Relaxed structures from a DFT study of a C dangling bond (backed by three C, a C on a Si site of the top layer) near the interface of SiO2 on the polar faces of 4H-SiC (model 4)

They can include metastable forms and reference structures, such as a clean host or a free molecule. Learned potentials proposed many of the starting structures, and made any amorphous part.

A reaction's end (C92H9O62Si118, charge +1), relaxed in r2SCAN:
281
Lattice="11.0972 0 0 -0.4268 11.089 0 -0.2095 -0.4619 25.8273" pbc="T T T"
C 8.887 4.118 0.646
C 10.214 9.212 0.552
C 1.647 0.391 0.708
C 9.739 1.121 0.717
C 6.715 1.916 0.688
C 0.764 3.327 0.709
C 7.178 9.962 0.681
C 4.182 10.663 0.74
C 3.771 2.572 0.828
C 5.923 4.714 0.81
C 2.948 5.532 0.777
C -0.043 6.277 0.76
C 8.047 7.03 0.79
C 5.072 7.734 0.824
C 2.183 8.559 0.762
Si 6.317 0.15 1.251
Si 0.353 1.605 1.339
Si 8.453 2.37 1.294
Si 2.48 3.815 1.35
Si 10.596 4.567 1.337
Si 1.681 6.786 1.299
Si 9.771 7.519 1.304
Si 0.805 9.745 1.305
Si 8.921 10.456 1.252
Si 3.35 0.839 1.37
Si 7.63 5.302 1.369
Si 4.646 6.005 1.358
Si 6.772 8.237 1.377
Si 5.447 3.055 1.512
Si 3.843 8.969 1.509
C 6.351 0.127 3.196
C 0.365 1.597 3.233
C 8.473 2.348 3.212
C 10.604 4.557 3.235
C 1.663 6.789 3.218
C 9.766 7.523 3.217
C 0.796 9.723 3.213
C 8.913 10.46 3.182
C 3.356 0.845 3.264
C 5.478 3.059 3.349
C 2.491 3.812 3.254
C 7.626 5.293 3.263
C 4.657 6.016 3.264
C 6.777 8.256 3.265
C 3.811 8.984 3.347
Si 9.752 1.103 3.834
Si -0.052 6.29 3.842
Si 10.185 9.238 3.844
Si 7.204 9.985 3.842
Si 1.643 0.36 3.858
Si 6.782 1.832 3.878
Si 3.76 2.572 3.903
Si 0.784 3.324 3.861
Si 8.905 4.061 3.868
Si 5.927 4.798 3.904
Si 2.932 5.541 3.857
Si 8.063 7.024 3.868
Si 5.087 7.742 3.909
Si 2.076 8.497 3.876
Si 4.23 10.725 3.887
C 9.752 1.102 5.743
C -0.058 6.283 5.742
C 10.182 9.241 5.744
C 7.2 9.984 5.749
C 1.644 0.363 5.754
C 6.781 1.837 5.773
C 3.775 2.576 5.783
C 0.785 3.32 5.753
C 8.906 4.055 5.763
C 5.927 4.799 5.784
C 2.929 5.542 5.75
C 8.055 7.019 5.763
C 5.074 7.753 5.788
C 2.071 8.501 5.765
C 4.222 10.722 5.775
Si 8.055 0.609 6.397
Si 5.072 1.349 6.401
Si 2.063 2.093 6.383
Si 10.181 2.823 6.39
Si 7.205 3.563 6.402
Si 4.21 4.309 6.379
Si 1.218 5.047 6.368
Si 9.334 5.783 6.381
Si 6.349 6.523 6.404
Si 3.357 7.265 6.386
Si 0.362 8.008 6.38
Si 8.476 8.749 6.38
Si 5.5 9.487 6.399
Si 2.507 10.227 6.384
Si 10.605 10.965 6.377
C -0.064 -0.117 8.281
C 8.05 0.61 8.305
C 5.072 1.345 8.302
C 2.066 2.101 8.276
C 10.181 2.821 8.305
C 7.205 3.563 8.309
C 4.214 4.305 8.267
C 1.219 5.045 8.263
C 9.327 5.781 8.281
C 6.335 6.523 8.297
C 3.356 7.264 8.282
C 0.36 8.008 8.282
C 8.47 8.748 8.282
C 5.496 9.487 8.309
C 2.506 10.229 8.285
Si 1.65 0.379 8.883
Si 9.749 1.096 8.935
Si 6.776 1.842 8.931
Si 3.782 2.582 8.863
Si 0.789 3.334 8.905
Si 8.915 4.061 8.932
Si 5.914 4.793 8.901
Si 2.93 5.529 8.872
Si -0.061 6.271 8.885
Si 8.041 7.016 8.893
Si 5.058 7.762 8.917
Si 2.076 8.498 8.891
Si 10.175 9.25 8.894
Si 7.205 9.978 8.934
Si 4.21 10.71 8.927
C 3.784 2.577 10.742
C 1.653 0.392 10.769
C 9.737 1.093 10.848
C 6.772 1.844 10.848
C 0.788 3.34 10.822
C 8.918 4.064 10.846
C 5.904 4.787 10.803
C 2.935 5.514 10.755
C -0.055 6.269 10.765
C 8.032 7.013 10.768
C 5.053 7.767 10.818
C 2.077 8.493 10.775
C 10.18 9.256 10.78
C 7.203 9.982 10.844
C 4.206 10.707 10.856
Si 9.757 7.511 11.338
Si 3.356 0.88 11.385
Si 0.351 1.605 11.411
Si 5.463 3.062 11.396
Si 2.518 3.791 11.37
Si 7.612 5.288 11.423
Si 4.622 6.036 11.398
Si 1.658 6.75 11.362
Si 6.773 8.253 11.437
Si 0.804 9.748 11.362
Si 6.352 0.116 11.485
Si 8.48 2.348 11.496
Si 10.62 4.587 11.501
Si 3.753 8.972 11.484
Si 8.909 10.445 11.521
C 1.703 6.684 13.208
C 9.753 7.504 13.158
C 0.855 9.803 13.205
C 0.328 1.608 13.267
C 2.678 3.619 13.347
C 7.561 5.265 13.307
C 4.601 6.043 13.269
C 6.782 8.246 13.332
C 6.351 0.116 13.385
C 3.407 1.091 13.386
C 8.444 2.358 13.422
C 5.239 2.994 13.396
C 3.774 2.57 13.512
C 10.658 4.6 13.511
C 3.733 8.985 13.459
C 8.917 10.412 13.557
Si 8.098 7.012 13.837
Si 1.632 0.424 13.871
Si 5.8 4.795 13.905
Si 2.952 5.469 13.891
Si 5.093 7.72 13.942
Si 1.905 8.425 13.945
Si 9.759 1.105 14.017
Si 6.721 1.838 14.027
Si 0.844 3.259 13.975
Si 8.859 4.107 14.041
Si 0.005 6.476 13.955
Si 10.351 9.103 13.955
Si 4.206 10.754 13.98
Si 7.139 9.934 14.084
C 0.386 8.015 15.164
O 8.427 6.972 15.446
O 1.452 0.418 15.51
O 5.64 4.898 15.527
O 2.803 5.393 15.513
O 10.033 1.221 15.645
O 6.889 1.947 15.646
O 0.875 3.006 15.611
O 5.369 7.502 15.551
O 4.227 10.66 15.614
O 8.596 4.345 15.661
O 6.747 9.885 15.708
Si 0.45 1.528 16.194
H 3.567 1.638 16.242
H 3.459 2.372 16.212
H 0.388 8.074 16.245
Si 8.446 5.741 16.512
Si 5.597 6.206 16.519
Si 5.428 10.229 16.636
Si 2.878 5.495 17.134
Si 6.716 1.881 17.26
O 7.028 6.016 17.305
O 9.773 5.739 17.414
O 1.422 6.103 17.518
O 4.281 6.281 17.463
O 6.175 0.405 17.574
O 5.592 2.965 17.639
O 0.567 1.452 17.772
O 4.864 9.196 17.764
O 3.188 4.127 17.937
O 8.04 1.991 18.198
Si -0.035 6.213 18.251
O -0.362 7.77 18.577
Si 4.474 3.463 18.694
Si 0.239 0.88 19.249
O 10.496 10.389 19.153
Si 4.577 9.611 19.326
O 3.925 -0.281 19.469
O 3.781 2.261 19.466
O 0.048 5.236 19.556
Si -0.019 8.956 19.627
O 5.347 4.356 19.743
O 1.585 9.003 19.749
O 10.12 1.793 19.822
Si 8.498 1.971 19.776
O 5.964 9.997 19.998
O 1.593 0.951 20.129
Si 3.213 0.966 20.198
O 2.248 6.465 20.221
O 4.031 8.351 20.19
O 7.897 3.382 20.353
Si 2.527 8.016 20.622
O 7.956 0.762 20.724
Si 1.09 5.449 20.762
Si 6.432 3.893 20.874
O 8.26 9.275 20.933
O 10.584 8.488 21.097
Si 7.07 10.344 21.083
O 1.823 4.152 21.402
O 5.813 2.585 21.592
O 8.579 6.749 21.726
O 3.651 1.082 21.763
Si 9.156 8.26 21.8
O 6.558 5.126 21.905
O 0.399 6.172 22.035
O 2.144 8.21 22.2
Si 4.58 2.159 22.524
O 6.554 10.073 22.599
Si 7.501 6.108 22.762
Si 2.457 4.372 22.901
O 3.801 3.513 22.953
Si 1.393 7.022 23.03
O 2.621 5.954 23.3
O 6.643 7.379 23.382
O 9.186 8.565 23.407
Si 6.252 8.948 23.733
O 5.211 1.537 23.89
O 8.255 5.185 23.904
O 4.645 9.032 23.95
O 7.659 2.555 24.047
O 2.974 -0.344 24.142
O 0.999 1.433 24.107
O 10.128 3.256 24.093
O 1.484 3.927 24.087
O -0.016 10.06 24.073
O 0.334 7.467 24.175
Si 10.377 8.68 24.512
Si 8.66 3.734 24.579
Si 1.476 0.005 24.676
Si 0.479 2.848 24.688
Si 6.278 2.277 24.86
Si 3.47 9.626 24.873
O 7.043 9.472 25.053
O 5.744 3.837 25.219
O 2.457 8.329 25.201
H 9.535 0.67 25.444
H 2.775 5.08 25.513
H -0.257 5.799 25.492
H 7.798 6.568 25.527
H 3.628 2.122 25.561
H 4.804 7.279 25.559

A reaction's end (C92H9O62Si118, charge +1), relaxed in r2SCAN:
281
Lattice="11.0972 0 0 -0.4268 11.089 0 -0.2095 -0.4619 25.8273" pbc="T T T"
C 8.887 4.119 0.646
C 10.213 9.213 0.554
C 1.646 0.392 0.709
C 9.74 1.122 0.719
C 6.716 1.916 0.691
C 0.764 3.328 0.712
C 7.177 9.963 0.679
C 4.181 10.664 0.74
C 3.772 2.573 0.83
C 5.924 4.715 0.812
C 2.949 5.532 0.779
C -0.041 6.278 0.761
C 8.048 7.03 0.79
C 5.072 7.735 0.824
C 2.183 8.559 0.763
Si 6.317 0.15 1.253
Si 0.353 1.606 1.343
Si 8.454 2.371 1.298
Si 10.596 4.568 1.341
Si 1.682 6.786 1.303
Si 9.771 7.519 1.307
Si 0.805 9.746 1.308
Si 8.921 10.458 1.254
Si 3.351 0.84 1.373
Si 2.482 3.816 1.354
Si 7.631 5.303 1.372
Si 4.647 6.005 1.361
Si 6.773 8.237 1.378
Si 5.448 3.055 1.516
Si 3.843 8.969 1.511
C 6.353 0.127 3.196
C 0.367 1.598 3.235
C 8.475 2.349 3.214
C 10.607 4.557 3.237
C 1.666 6.789 3.221
C 9.768 7.524 3.218
C 0.799 9.725 3.215
C 8.915 10.461 3.182
C 3.358 0.845 3.266
C 2.494 3.812 3.256
C 7.629 5.294 3.264
C 4.66 6.017 3.265
C 6.78 8.256 3.265
C 3.813 8.985 3.347
C 5.481 3.059 3.351
Si 9.754 1.103 3.838
Si -0.049 6.291 3.845
Si 10.187 9.238 3.846
Si 7.206 9.985 3.844
Si 1.646 0.361 3.863
Si 6.784 1.832 3.882
Si 3.763 2.573 3.908
Si 0.787 3.324 3.867
Si 8.908 4.061 3.872
Si 5.93 4.798 3.909
Si 2.936 5.542 3.862
Si 8.066 7.024 3.87
Si 5.089 7.742 3.911
Si 2.079 8.498 3.88
Si 4.233 10.726 3.891
C 9.756 1.103 5.744
C -0.054 6.283 5.744
C 10.187 9.242 5.745
C 7.205 9.984 5.749
C 1.649 0.365 5.757
C 6.785 1.837 5.776
C 3.779 2.577 5.786
C 0.79 3.32 5.757
C 8.91 4.055 5.764
C 5.931 4.799 5.787
C 2.934 5.542 5.754
C 8.06 7.019 5.763
C 5.079 7.754 5.788
C 2.076 8.502 5.766
C 4.227 10.723 5.777
Si 8.06 0.609 6.401
Si 5.076 1.351 6.409
Si 2.07 2.094 6.391
Si 10.185 2.823 6.393
Si 7.21 3.563 6.407
Si 4.215 4.308 6.387
Si 1.224 5.047 6.373
Si 9.338 5.783 6.383
Si 6.353 6.523 6.406
Si 3.362 7.266 6.389
Si 0.367 8.008 6.382
Si 8.481 8.749 6.381
Si 5.505 9.487 6.401
Si 2.512 10.228 6.388
Si 10.611 10.966 6.379
C -0.056 -0.117 8.282
C 8.058 0.61 8.307
C 5.078 1.347 8.309
C 2.075 2.103 8.284
C 10.187 2.821 8.306
C 7.211 3.564 8.31
C 4.22 4.304 8.272
C 1.225 5.045 8.266
C 9.333 5.781 8.282
C 6.341 6.523 8.296
C 3.362 7.265 8.282
C 0.367 8.009 8.284
C 8.477 8.748 8.283
C 5.504 9.487 8.307
C 2.513 10.23 8.287
Si 1.658 0.381 8.888
Si 9.757 1.096 8.936
Si 6.784 1.843 8.939
Si 3.791 2.584 8.89
Si 0.795 3.334 8.913
Si 8.919 4.06 8.932
Si 5.92 4.793 8.909
Si 2.937 5.528 8.879
Si -0.055 6.271 8.885
Si 8.046 7.016 8.892
Si 5.065 7.762 8.917
Si 2.085 8.499 8.89
Si 10.182 9.251 8.893
Si 7.211 9.979 8.935
Si 4.22 10.71 8.93
C 1.665 0.392 10.773
C 6.784 1.845 10.846
C 3.796 2.58 10.768
C 0.795 3.34 10.823
C 8.924 4.064 10.847
C 5.913 4.787 10.798
C 2.941 5.515 10.752
C -0.049 6.27 10.765
C 8.04 7.014 10.768
C 5.06 7.764 10.819
C 2.085 8.495 10.777
C 10.186 9.256 10.782
C 7.211 9.981 10.847
C 4.218 10.704 10.847
C 9.752 1.092 10.858
Si 9.762 7.51 11.334
Si 3.381 0.884 11.411
Si 0.368 1.61 11.408
Si 5.476 3.063 11.442
Si 2.529 3.792 11.412
Si 7.614 5.289 11.419
Si 4.629 6.027 11.397
Si 1.669 6.748 11.356
Si 6.778 8.251 11.436
Si 0.811 9.748 11.352
Si 6.356 0.121 11.48
Si 8.487 2.346 11.494
Si 10.627 4.585 11.492
Si 3.766 8.973 11.478
Si 8.913 10.444 11.516
C 1.704 6.697 13.203
C 9.757 7.509 13.157
C 0.851 9.8 13.212
C 3.415 1.037 13.345
C 0.36 1.611 13.3
C 2.641 3.672 13.322
C 7.576 5.274 13.307
C 4.608 6.03 13.272
C 6.784 8.244 13.334
C 6.346 0.125 13.389
C 8.475 2.355 13.43
C 5.319 3.016 13.363
C 10.657 4.608 13.511
C 3.744 8.975 13.465
C 8.917 10.411 13.568
Si 1.692 0.422 13.745
C 3.787 2.585 13.786
Si 8.104 7.013 13.835
Si 5.821 4.777 13.902
Si 2.944 5.468 13.884
Si 0.01 6.481 13.944
Si 5.097 7.702 13.943
Si 1.916 8.417 13.936
Si 9.776 1.098 14.004
Si 6.732 1.864 14.017
Si 0.872 3.306 13.958
Si 8.867 4.115 14.032
Si 10.344 9.099 13.954
Si 4.193 10.752 13.963
Si 7.121 9.936 14.077
H 3.775 2.598 14.88
C 0.392 8.022 15.165
O 8.437 6.973 15.447
O 5.65 4.889 15.531
O 2.81 5.433 15.515
O 1.569 0.486 15.556
O 6.913 1.92 15.647
O 0.899 3.044 15.624
O 5.362 7.491 15.559
O 4.154 10.705 15.628
O 10.099 1.168 15.653
O 8.611 4.339 15.659
O 6.686 9.877 15.696
H 2.373 0.247 16.055
Si 0.421 1.636 16.243
H 0.387 8.057 16.248
Si 8.454 5.737 16.506
Si 5.603 6.192 16.519
Si 5.379 10.228 16.627
Si 2.883 5.503 17.129
Si 6.686 1.862 17.244
O 7.038 6.008 17.305
O 9.783 5.729 17.41
O 1.431 6.118 17.529
O 4.298 6.256 17.485
O 6.166 0.381 17.578
O 5.496 2.893 17.578
O 0.636 1.445 17.792
O 4.795 9.204 17.757
O 3.158 4.108 17.906
O 7.994 2.009 18.201
Si -0.032 6.212 18.25
O -0.376 7.766 18.579
Si 4.44 3.445 18.669
O 10.498 10.387 19.134
Si 0.234 0.872 19.273
Si 4.555 9.621 19.326
O 3.903 -0.265 19.472
O 3.724 2.275 19.475
O 0.052 5.233 19.556
Si -0.029 8.949 19.628
O 5.359 4.323 19.691
O 1.575 8.999 19.744
O 10.102 1.794 19.78
Si 8.474 1.971 19.771
O 5.951 10.004 19.98
O 1.572 0.94 20.169
Si 3.197 0.974 20.225
O 2.249 6.467 20.227
O 4.02 8.367 20.203
O 7.899 3.382 20.361
Si 2.518 8.019 20.629
O 7.953 0.755 20.717
Si 1.088 5.452 20.767
Si 6.424 3.893 20.857
O 8.246 9.269 20.924
O 10.572 8.501 21.099
Si 7.056 10.338 21.076
O 1.819 4.153 21.408
O 5.801 2.589 21.578
O 8.574 6.75 21.724
O 3.648 1.089 21.779
Si 9.144 8.262 21.803
O 6.542 5.139 21.873
O 0.392 6.179 22.033
O 2.129 8.218 22.202
Si 4.582 2.17 22.532
O 6.539 10.068 22.59
Si 7.488 6.106 22.751
Si 2.455 4.377 22.907
O 3.806 3.528 22.951
Si 1.383 7.027 23.035
O 2.612 5.96 23.299
O 6.633 7.378 23.371
O 9.178 8.573 23.405
Si 6.242 8.945 23.732
O 5.215 1.544 23.89
O 8.237 5.176 23.889
O 4.635 9.031 23.945
O 7.662 2.55 24.047
O 2.969 -0.343 24.141
O 0.994 1.434 24.107
O 10.129 3.266 24.091
O 1.487 3.925 24.091
O -0.02 10.062 24.072
O 0.32 7.469 24.174
Si 10.369 8.686 24.516
Si 8.658 3.734 24.579
Si 1.472 0.006 24.68
Si 0.477 2.849 24.693
Si 6.283 2.278 24.866
Si 3.465 9.626 24.875
O 7.036 9.469 25.049
O 5.75 3.838 25.22
O 2.45 8.33 25.199
H 9.537 0.672 25.446
H 2.777 5.08 25.516
H -0.255 5.798 25.494
H 7.8 6.567 25.526
H 3.629 2.124 25.563
H 4.804 7.278 25.559

A reaction's end (C92H9O62Si118, charge +1), relaxed in r2SCAN:
281
Lattice="11.0972 0 0 -0.4268 11.089 0 -0.2095 -0.4619 25.8273" pbc="T T T"
C 8.887 4.119 0.646
C 10.215 9.212 0.553
C 1.647 0.391 0.709
C 9.74 1.121 0.717
C 6.716 1.917 0.688
C 0.764 3.328 0.71
C 7.178 9.963 0.68
C 4.182 10.664 0.741
C 3.771 2.573 0.828
C 5.923 4.715 0.81
C 2.948 5.533 0.777
C -0.043 6.277 0.76
C 8.047 7.031 0.79
C 5.072 7.735 0.824
C 2.184 8.559 0.762
Si 6.317 0.151 1.251
Si 0.353 1.606 1.339
Si 8.453 2.37 1.295
Si 10.596 4.567 1.337
Si 1.681 6.787 1.299
Si 9.771 7.519 1.305
Si 0.805 9.745 1.305
Si 8.922 10.457 1.252
Si 3.35 0.84 1.37
Si 2.48 3.816 1.35
Si 7.63 5.303 1.369
Si 4.646 6.005 1.358
Si 6.772 8.238 1.377
Si 5.447 3.055 1.512
Si 3.843 8.97 1.51
C 6.351 0.128 3.196
C 0.364 1.597 3.233
C 8.473 2.349 3.212
C 10.604 4.557 3.235
C 1.663 6.789 3.218
C 9.766 7.523 3.218
C 0.796 9.724 3.214
C 8.913 10.46 3.182
C 3.356 0.845 3.264
C 5.478 3.059 3.349
C 2.491 3.812 3.254
C 7.627 5.293 3.263
C 4.657 6.017 3.264
C 6.777 8.256 3.265
C 3.811 8.985 3.347
Si 9.751 1.103 3.835
Si -0.052 6.291 3.842
Si 10.185 9.238 3.844
Si 7.204 9.985 3.842
Si 1.643 0.361 3.858
Si 6.782 1.832 3.878
Si 3.76 2.573 3.903
Si 0.783 3.324 3.861
Si 8.905 4.061 3.868
Si 5.927 4.798 3.904
Si 2.932 5.542 3.857
Si 8.063 7.024 3.868
Si 5.087 7.742 3.909
Si 2.076 8.497 3.877
Si 4.23 10.725 3.887
C 9.751 1.102 5.743
C -0.059 6.283 5.742
C 10.182 9.242 5.744
C 7.2 9.984 5.749
C 1.644 0.363 5.754
C 6.78 1.837 5.773
C 3.774 2.577 5.783
C 0.785 3.32 5.753
C 8.905 4.056 5.763
C 5.926 4.799 5.784
C 2.929 5.543 5.751
C 8.055 7.019 5.763
C 5.074 7.753 5.788
C 2.071 8.501 5.765
C 4.222 10.722 5.775
Si 8.054 0.609 6.397
Si 5.071 1.349 6.401
Si 2.062 2.093 6.383
Si 10.18 2.823 6.39
Si 7.205 3.563 6.402
Si 4.21 4.31 6.379
Si 1.218 5.047 6.368
Si 9.333 5.783 6.381
Si 6.348 6.523 6.404
Si 3.357 7.266 6.386
Si 0.362 8.008 6.381
Si 8.476 8.749 6.38
Si 5.499 9.487 6.399
Si 2.506 10.227 6.384
Si 10.605 10.965 6.377
C -0.064 -0.117 8.281
C 8.05 0.61 8.305
C 5.071 1.345 8.302
C 2.065 2.101 8.276
C 10.18 2.822 8.305
C 7.205 3.564 8.309
C 4.213 4.305 8.267
C 1.219 5.046 8.263
C 9.327 5.781 8.281
C 6.334 6.523 8.297
C 3.355 7.264 8.282
C 0.36 8.008 8.282
C 8.47 8.748 8.282
C 5.495 9.488 8.309
C 2.506 10.229 8.285
Si 1.649 0.379 8.882
Si 9.748 1.096 8.935
Si 6.775 1.843 8.931
Si 3.782 2.582 8.863
Si 0.788 3.335 8.905
Si 8.914 4.061 8.932
Si 5.913 4.793 8.901
Si 2.93 5.529 8.872
Si -0.061 6.271 8.885
Si 8.041 7.016 8.893
Si 5.057 7.763 8.917
Si 2.076 8.498 8.891
Si 10.175 9.25 8.894
Si 7.205 9.979 8.934
Si 4.209 10.71 8.927
C 3.784 2.577 10.742
C 1.652 0.392 10.769
C 9.737 1.093 10.848
C 6.771 1.845 10.848
C 0.788 3.34 10.822
C 8.918 4.064 10.846
C 5.903 4.787 10.803
C 2.934 5.515 10.755
C -0.056 6.269 10.765
C 8.032 7.013 10.768
C 5.053 7.768 10.818
C 2.077 8.493 10.775
C 10.179 9.256 10.78
C 7.203 9.982 10.844
C 4.206 10.707 10.856
Si 9.756 7.511 11.338
Si 3.355 0.88 11.385
Si 0.351 1.606 11.411
Si 5.462 3.062 11.396
Si 2.518 3.791 11.369
Si 7.612 5.289 11.423
Si 4.621 6.036 11.398
Si 1.658 6.75 11.362
Si 6.773 8.253 11.437
Si 0.804 9.748 11.363
Si 6.351 0.116 11.485
Si 8.479 2.348 11.496
Si 10.62 4.587 11.501
Si 3.752 8.972 11.485
Si 8.909 10.445 11.521
C 1.703 6.684 13.209
C 9.753 7.504 13.158
C 0.854 9.803 13.205
C 0.328 1.608 13.267
C 2.678 3.62 13.347
C 7.561 5.265 13.307
C 4.601 6.043 13.269
C 6.781 8.246 13.332
C 6.351 0.116 13.385
C 3.406 1.091 13.386
C 8.443 2.358 13.422
C 5.239 2.995 13.396
C 3.774 2.571 13.512
C 10.657 4.6 13.511
C 3.732 8.985 13.459
C 8.917 10.412 13.556
Si 8.098 7.012 13.837
Si 1.632 0.425 13.871
Si 5.8 4.795 13.905
Si 2.952 5.469 13.891
Si 5.093 7.721 13.942
Si 1.905 8.425 13.945
Si 9.759 1.105 14.017
Si 6.721 1.839 14.027
Si 0.843 3.259 13.975
Si 8.858 4.107 14.042
Si 0.005 6.476 13.956
Si 10.35 9.103 13.955
Si 4.206 10.754 13.98
Si 7.139 9.934 14.084
C 0.386 8.015 15.164
O 8.427 6.972 15.446
O 1.452 0.419 15.51
O 5.639 4.898 15.528
O 2.803 5.393 15.513
O 10.033 1.221 15.645
O 6.888 1.947 15.646
O 0.875 3.006 15.611
O 5.369 7.502 15.551
O 4.228 10.661 15.614
O 8.596 4.345 15.661
O 6.747 9.885 15.708
Si 0.449 1.529 16.195
H 3.572 1.645 16.231
H 3.466 2.379 16.214
H 0.388 8.074 16.245
Si 8.446 5.741 16.512
Si 5.596 6.206 16.519
Si 5.428 10.23 16.636
Si 2.878 5.495 17.134
Si 6.717 1.881 17.26
O 7.027 6.016 17.305
O 9.772 5.739 17.415
O 1.422 6.102 17.518
O 4.281 6.282 17.463
O 6.177 0.404 17.575
O 5.593 2.964 17.639
O 0.566 1.453 17.773
O 4.863 9.196 17.763
O 3.189 4.127 17.936
O 8.042 1.993 18.197
Si -0.035 6.212 18.251
O -0.362 7.769 18.578
Si 4.474 3.463 18.693
Si 0.239 0.879 19.249
O 10.498 10.388 19.153
Si 4.58 9.608 19.326
O 3.932 -0.281 19.475
O 3.781 2.261 19.466
O 0.048 5.235 19.557
Si -0.016 8.955 19.627
O 5.347 4.356 19.742
O 1.587 9.002 19.748
O 10.12 1.79 19.824
Si 8.498 1.971 19.775
O 5.971 9.984 19.994
O 1.595 0.949 20.128
Si 3.215 0.966 20.2
O 2.248 6.464 20.221
O 4.033 8.348 20.189
O 7.898 3.383 20.352
Si 2.529 8.015 20.621
O 7.949 0.764 20.721
Si 1.09 5.448 20.762
Si 6.433 3.894 20.874
O 8.269 9.283 20.936
O -0.509 8.487 21.098
Si 7.072 10.344 21.082
O 1.825 4.151 21.403
O 5.814 2.587 21.592
O 8.578 6.753 21.725
O 3.651 1.085 21.765
Si 9.16 8.262 21.801
O 6.559 5.128 21.903
O 0.399 6.171 22.036
O 2.145 8.21 22.199
Si 4.582 2.16 22.525
O 6.553 10.073 22.597
Si 7.502 6.11 22.761
Si 2.458 4.372 22.902
O 3.804 3.515 22.955
Si 1.394 7.022 23.03
O 2.622 5.954 23.3
O 6.643 7.38 23.382
O 9.188 8.564 23.408
Si 6.252 8.949 23.733
O 5.212 1.538 23.891
O 8.256 5.187 23.903
O 4.645 9.033 23.95
O 7.66 2.556 24.047
O 2.974 -0.342 24.142
O 0.998 1.433 24.108
O 10.128 3.258 24.093
O 1.485 3.927 24.087
O -0.015 10.06 24.073
O 0.335 7.467 24.175
Si 10.379 8.68 24.513
Si 8.661 3.736 24.579
Si 1.476 0.005 24.677
Si 0.48 2.848 24.689
Si 6.279 2.278 24.86
Si 3.471 9.627 24.873
O 7.043 9.473 25.052
O 5.745 3.838 25.22
O 2.457 8.33 25.201
H 9.536 0.67 25.444
H 2.775 5.081 25.514
H -0.256 5.799 25.492
H 7.798 6.569 25.527
H 3.628 2.123 25.562
H 4.804 7.279 25.559
